Relaxed surfaces of TlLa15O24 (R-3)

Miller indices refer to the conventional cell with roughly a = 16.1 Å, c = 9.8 Å. A slab's termination, or an adsorbate's site, needn't be the most stable one. Unless it was free, the lattice is the bulk crystal's, which may come from another functional.

A (40-41) slab (60 La, 96 O and 4 Tl atoms), relaxed in r2SCAN:
160
Lattice="15.9925 0 0 7.9962 13.9446 0 0 0 27.6423" pbc="T T F"
O 18.076 5.756 7.948
O 5.978 5.733 8.021
O 20.037 9.152 7.957
O 15.962 9.056 8.239
O 7.881 9.327 8.237
O 4.173 2.246 8.377
O 13.877 12.828 8.425
O 7.74 2.215 8.526
O 14.099 6.025 8.459
O 12.199 9.309 8.452
O 9.979 12.475 8.494
O 22.449 12.586 8.588
La 3.801 0.013 8.717
La 4.02 6.901 8.69
La 2.264 3.615 8.783
La 18.057 10.035 8.79
La 9.98 10.135 8.754
La 14.246 10.495 8.77
La 7.701 7.05 8.862
La 16.245 6.806 8.994
La 12.097 6.997 9.009
La 21.837 10.242 9.004
La 15.924 13.899 9.008
La 5.967 3.663 9.086
Tl 8.134 13.678 9.146
La 13.99 3.795 9.215
La 20.358 13.753 9.224
La 9.675 3.237 9.318
O 11.696 4.55 9.445
O 10.221 0.889 9.454
O 13.937 1.467 9.533
O 1.596 1.259 9.555
O 9.903 7.758 9.671
O 16.359 11.607 9.701
O 16.224 4.337 9.822
O 19.751 11.533 9.754
O 3.866 4.691 10.038
O 8.108 4.933 10.042
O 5.935 7.943 10
O 18.19 8.106 10.025
O 12.036 13.778 11.048
O 13.91 10.368 11.11
O 10.053 10.49 11.093
O 7.804 0.15 11.32
O 12.307 6.975 11.343
O 6.206 3.175 11.525
O 15.719 6.946 11.462
O 6.145 10.62 11.451
O 7.87 13.578 11.47
O 20.26 13.904 11.548
O 9.964 3.116 11.606
O 13.838 3.693 11.558
La 1.979 0.806 11.999
La 10.03 0.782 12.037
La 14.252 1.299 11.986
La 11.693 4.723 12.011
La 10.198 8.181 11.995
La 15.788 11.688 12.035
La 11.994 11.546 12.138
Tl 7.913 4.619 12.229
La 16.03 4.645 12.189
La 20.039 11.513 12.175
La 5.981 8.314 12.346
La 5.753 1.008 12.353
La 4.259 4.464 12.371
La 17.769 7.926 12.373
La 14.031 8.34 12.402
La 8.201 11.381 12.369
O 18.161 5.615 12.798
O 6.087 5.967 12.769
O 19.768 9.202 12.787
O 16.296 2.295 12.912
O 9.784 5.98 12.896
O 17.884 12.458 12.937
O 3.675 2.177 13.014
O 8.2 8.989 13.031
O 16.085 9.575 13.186
O 13.896 12.604 13.242
O 11.927 9.367 13.272
O 10.188 12.703 13.272
O 13.801 1.1 14.371
O 10.093 1.199 14.4
O 12.061 4.436 14.37
O 7.904 4.228 14.456
O 15.789 4.814 14.611
O 20.314 11.626 14.628
O 6.105 1.345 14.705
O 14.205 7.823 14.746
O 7.693 11.508 14.73
O 5.828 8.188 14.844
O 4.221 4.601 14.856
O 17.902 7.836 14.874
La 9.958 5.463 15.24
La 15.788 2.422 15.274
La 18.007 5.489 15.297
La 6.22 5.877 15.269
La 19.73 9.339 15.271
La 18.235 12.795 15.29
Tl 16.076 9.184 15.414
La 3.95 2.29 15.468
La 11.995 2.257 15.504
La 7.959 9.158 15.453
La 8.201 2.115 15.607
La 13.791 5.622 15.647
La 12.296 9.08 15.632
La 13.959 13.021 15.605
La 22.009 12.997 15.643
La 9.736 12.504 15.657
O 14.024 10.687 16.036
O 10.151 10.11 16.085
O 17.783 10.628 16.117
O 11.725 13.844 16.095
O 16.119 0.225 16.173
O 1.851 3.183 16.191
O 8.269 6.858 16.181
O 11.682 6.828 16.299
O 16.185 13.653 16.322
O 13.936 3.313 16.55
O 10.079 3.435 16.532
O 11.953 0.025 16.594
O 5.799 5.697 17.618
O 18.054 5.86 17.642
O 15.88 8.871 17.6
O 20.123 9.112 17.604
O 7.765 9.466 17.82
O 7.63 2.196 17.941
O 4.238 2.27 17.888
O 14.086 6.045 17.971
O 10.052 12.336 18.11
O 22.393 12.544 18.087
O 12.292 9.253 18.197
O 13.768 12.914 18.188
La 14.314 10.566 18.324
La 3.631 0.051 18.419
La 9.998 10.008 18.427
Tl 15.855 0.125 18.497
La 2.152 3.561 18.638
La 11.892 6.806 18.634
La 7.743 6.997 18.649
La 18.021 10.14 18.556
La 16.061 13.849 18.634
La 16.287 6.753 18.78
La 9.742 3.308 18.873
La 14.009 3.668 18.888
La 5.931 3.768 18.852
La 21.725 10.188 18.86
La 20.188 13.79 18.925
La 3.976 6.902 18.952
O 1.54 1.217 19.055
O 14.01 1.328 19.149
O 16.249 11.588 19.117
O 10.112 0.975 19.217
O 11.79 4.494 19.19
O 9.889 7.778 19.184
O 19.815 11.557 19.265
O 16.108 4.476 19.405
O 8.026 4.747 19.404
O 18.011 8.07 19.621
O 3.952 4.651 19.685
O 5.913 8.047 19.694

A (0001) slab (60 La, 96 O and 4 Tl atoms), relaxed in r2SCAN:
160
Lattice="15.9925 0 0 7.9962 13.8499 0 0 0 27.7118" pbc="T T F"
O 14.156 1.025 7.917
O 1.806 1.078 7.917
O 8.027 11.747 7.917
Tl 0 0 8.185
O 16.211 4.632 8.229
O 11.899 11.345 8.229
O 19.868 11.723 8.229
O 17.874 7.966 8.376
O 13.954 8.238 8.376
O 16.15 11.496 8.376
O 10.099 0.874 8.486
O 3.703 4.667 8.486
O 10.186 8.309 8.486
La 14.33 3.308 8.778
La 15.809 6.84 8.773
La 18.157 10.271 8.773
La 14.012 10.589 8.773
La 21.955 10.756 8.778
La 11.693 13.635 8.778
La 19.884 6.897 9.009
La 12.023 7.031 9.009
La 16.07 13.772 9.009
La 12.247 0.074 9.055
La 1.937 3.207 9.055
La 9.805 10.569 9.055
La 10.008 3.097 9.191
La 5.675 3.634 9.191
La 8.306 7.118 9.191
O 7.72 2.362 9.425
O 10.087 5.505 9.425
O 6.181 5.983 9.425
O 13.813 5.525 9.708
O 20.294 9.2 9.708
O 13.871 12.975 9.708
O 4.09 1.984 9.773
O 12.23 2.55 9.773
O 7.669 9.316 9.773
O 15.832 2.41 10.107
O 21.982 12.506 10.107
O 10.164 12.784 10.107
O 16.08 7.143 11.109
O 14.139 10.203 11.109
O 17.759 10.354 11.109
O 19.777 6.698 11.347
O 11.904 7.224 11.347
O 16.296 13.778 11.347
O 11.67 0.014 11.495
O 9.843 3.264 11.519
O 2.173 3.736 11.495
O 5.902 3.694 11.519
O 8.244 6.892 11.519
O 10.145 10.1 11.495
La 7.731 2.189 12.022
La 10.231 5.601 12.022
La 6.027 6.06 12.022
La 14.012 6.064 12.02
La 19.727 9.103 12.02
La 14.238 12.533 12.02
La 3.947 2.284 12.186
La 12.041 2.276 12.186
Tl 15.992 9.233 12.231
La 8.001 9.29 12.186
La 16.216 2.438 12.384
La 17.725 5.904 12.412
La 12.243 9.398 12.412
La 9.996 12.437 12.384
La 18.01 12.399 12.412
La 21.765 12.824 12.384
O 2.076 0.96 12.812
O 14.123 1.318 12.812
O 7.789 11.572 12.812
O 5.882 0.905 12.959
O 12.267 4.642 12.959
O 5.839 8.303 12.959
O 15.691 4.727 13.083
O 20.046 11.226 13.083
O 12.24 11.748 13.083
O 14.236 8.124 13.346
O 17.831 8.267 13.346
O 15.91 11.309 13.346
O 8.079 2.541 14.366
O 6.157 5.583 14.366
O 9.752 5.726 14.366
O 11.748 2.102 14.629
O 3.943 2.624 14.629
O 8.298 9.123 14.629
O 18.15 5.547 14.753
O 11.722 9.208 14.753
O 18.106 12.944 14.753
O 16.2 2.278 14.9
O 9.865 12.532 14.9
O 21.912 12.89 14.9
La 2.223 1.026 15.327
La 13.992 1.413 15.327
La 5.979 1.451 15.3
La 11.746 4.452 15.3
La 6.264 7.946 15.3
La 7.773 11.411 15.327
Tl 7.996 4.617 15.481
La 15.988 4.56 15.526
La 11.947 11.574 15.526
La 20.042 11.566 15.526
La 9.751 1.317 15.692
La 4.261 4.747 15.692
La 9.976 7.786 15.692
La 17.962 7.79 15.689
La 13.758 8.249 15.689
La 16.257 11.66 15.689
O 13.843 3.75 16.217
O 15.744 6.958 16.193
O 21.816 10.114 16.217
O 18.087 10.156 16.193
O 14.146 10.586 16.193
O 12.319 13.836 16.217
O 7.693 0.071 16.365
O 12.084 6.626 16.365
O 4.212 7.152 16.365
O 6.23 3.496 16.603
O 9.85 3.647 16.603
O 7.909 6.707 16.603
O 13.825 1.066 17.605
O 2.007 1.344 17.605
O 8.157 11.44 17.605
O 16.319 4.534 17.939
O 11.759 11.3 17.939
O 19.899 11.866 17.939
O 10.118 0.875 18.004
O 3.695 4.65 18.004
O 10.175 8.325 18.004
O 17.808 7.867 18.287
O 13.902 8.345 18.287
O 16.268 11.488 18.287
La 15.682 6.731 18.521
La 18.314 10.216 18.521
La 13.981 10.753 18.521
La 7.919 0.078 18.703
La 14.184 3.281 18.657
La 11.966 6.819 18.703
La 4.104 6.953 18.703
La 22.052 10.643 18.657
La 11.742 13.776 18.657
La 12.296 0.214 18.934
La 2.034 3.094 18.934
La 9.977 3.261 18.939
La 5.832 3.579 18.939
La 8.18 7.009 18.939
La 9.659 10.541 18.934
O 13.802 5.541 19.226
O 20.285 9.183 19.226
O 13.89 12.976 19.226
O 7.839 2.354 19.336
O 10.035 5.612 19.336
O 6.115 5.884 19.336
Tl 0 0 19.527
O 4.121 2.127 19.483
O 12.09 2.505 19.483
O 7.778 9.217 19.483
O 15.962 2.103 19.795
O 9.833 12.825 19.795
O 22.183 12.772 19.795

A (11-20) slab (30 La, 48 O and 2 Tl atoms), relaxed in r2SCAN with the first 33 atoms held:
80
Lattice="9.8018 0 0 3.312 9.2963 0 0 0 30.2082" pbc="T T F"
O 10.946 9.17 12.045
La 3.278 2.324 12.126
La 9.835 6.972 12.126
O 8.724 4.774 12.207
La 0.208 0.126 12.394
O 5.719 2.265 12.417
O 5.982 9.244 12.353
La 10.006 3.607 13.914
O 5.958 5.672 13.97
O 10.897 5.937 14.048
O 8.762 8.165 13.989
La 6.768 0.881 14.127
La 3.472 5.56 14.138
O 2.552 3.239 14.255
O 3.856 7.933 14.278
O 9.122 1.412 14.362
La 6.364 8.009 14.392
O 5.817 2.318 15.816
O 8.968 4.446 15.918
La 9.668 6.844 15.901
O 2.332 0.339 16.041
Tl 0 0 16.124
La 6.557 4.648 16.124
O 10.782 8.958 16.208
La 3.446 2.452 16.348
O 4.146 4.851 16.33
O 7.297 6.978 16.432
La 6.75 1.287 17.856
O 3.992 7.885 17.887
O 9.258 1.363 17.97
O 10.561 6.057 17.994
La 9.641 3.737 18.111
La 6.346 8.416 18.122
O 2.58 7.059 7.939
La 3.1 2.085 8.017
O 5.776 9.212 7.985
O 4.606 4.081 8.226
O 8.516 5.295 8.172
La 3.341 9.237 8.211
Tl 6.588 4.651 8.388
La 10.1 7.143 8.387
O 7.508 0.094 8.488
O 0.978 2.347 8.55
La 3.534 5.902 9.738
O 3.987 1.433 9.976
O 7.341 3.187 10.018
La 9.623 3.755 10.066
O 5.941 6.046 10.127
La 6.426 8.369 10.106
O 10.901 5.819 10.169
O 8.8 8.013 10.211
O 3.916 8.28 10.244
La 6.398 1.028 10.324
O 10.625 2.388 11.831
La 6.357 4.507 11.912
O 3.836 4.693 11.873
O 4.342 1.124 18.24
O 2.207 3.379 18.18
O 7.131 3.651 18.291
La 3.089 5.674 18.299
La 12.947 9.165 19.848
O 7.163 0.029 19.873
O 7.443 7.079 19.876
O 4.319 4.53 20.098
O 2.186 0.1 20.197
La 3.235 2.293 20.201
La 9.845 6.957 20.167
O 9.226 4.571 20.374
La 6.72 4.768 20.456
O 2.487 6.898 20.466
O 4.513 1.164 21.737
O 9.25 1.137 21.815
La 6.869 8.244 21.832
O 2.089 3.659 21.912
La 6.738 0.863 22.011
La 3.482 5.526 21.984
O 7.255 3.2 22.065
O 5.609 6.258 22.13
La 9.589 3.269 22.226
O 9.162 7.913 22.194

A (10-11) slab (30 La, 48 O and 2 Tl atoms), relaxed in r2SCAN with the first 34 atoms held:
80
Lattice="9.8018 0 0 -3.2449 9.2491 0 0 0 30.2833" pbc="T T F"
O 5.528 4.565 12.102
O 7.653 0.201 12.245
La 6.59 2.383 12.173
La 0.067 7.008 12.173
O 0.666 4.631 12.37
La 3.152 4.832 12.383
O -2.344 6.931 12.452
O 7.701 3.558 14.033
La 3.178 8.305 13.96
O 0.611 1.006 14.086
O 5.517 1.372 14.141
La 3.119 0.945 14.208
La 6.42 5.621 14.184
O 2.737 3.328 14.251
O 4.072 6.1 14.331
O 0.807 7.912 14.342
La 0.275 3.383 14.426
La 6.835 2.264 15.949
O 7.304 7.111 15.857
O 4.292 9.102 15.941
O 0.905 5 16.096
Tl 0.067 0.095 16.192
La 3.346 4.719 16.192
O 5.786 4.438 16.287
O 2.399 0.337 16.442
La -0.144 7.174 16.434
O -0.612 2.328 16.526
O 5.884 1.526 18.041
La 6.416 6.056 17.957
O 2.62 3.339 18.052
O 3.954 6.11 18.132
La 0.272 3.818 18.199
O 1.174 8.066 18.242
La 3.572 8.493 18.175
O 4.011 2.23 7.941
O -1.26 8.666 8.063
O 7.362 0.461 8.196
O 1.344 4.813 8.171
La 0.137 6.905 8.162
La 6.366 9.236 8.302
La 6.244 2.454 8.45
Tl 3.345 4.253 8.459
O 5.358 4.865 8.583
O 1.125 8.107 9.638
La 3.118 0.993 9.774
O 0.569 1.318 9.995
O -0.785 5.928 9.972
O 5.768 7.884 10.004
O 7.653 3.37 10.177
La 0.282 3.742 10.199
La 3.355 8.495 10.224
O 5.498 1.37 10.348
La 6.688 5.674 10.385
O 2.697 3.438 10.478
O 2.644 0.093 12.017
O 2.536 7.054 11.961
La -3.029 9.153 12.001
O -1.002 5.867 18.328
O 6.099 8.459 18.322
La 3.519 1.113 18.398
O -0.811 2.537 19.974
La 3.499 4.614 19.989
O 5.992 4.78 19.975
La 6.596 2.424 20.243
O -0.914 9.244 20.193
O 1.15 4.825 20.293
La 0.142 7.007 20.29
O 7.214 0.033 20.422
La -0.069 0.249 20.505
O 4.168 2.341 20.566
O -1.151 5.902 21.838
La -0.221 3.688 21.934
O 3.914 5.866 21.963
O 1.304 8.37 21.998
La 3.165 0.984 22.087
La 6.423 5.599 22.116
O 5.93 7.93 22.112
O 1.04 1.71 22.217
O 7.287 3.347 22.287
La 3.605 8.015 22.306
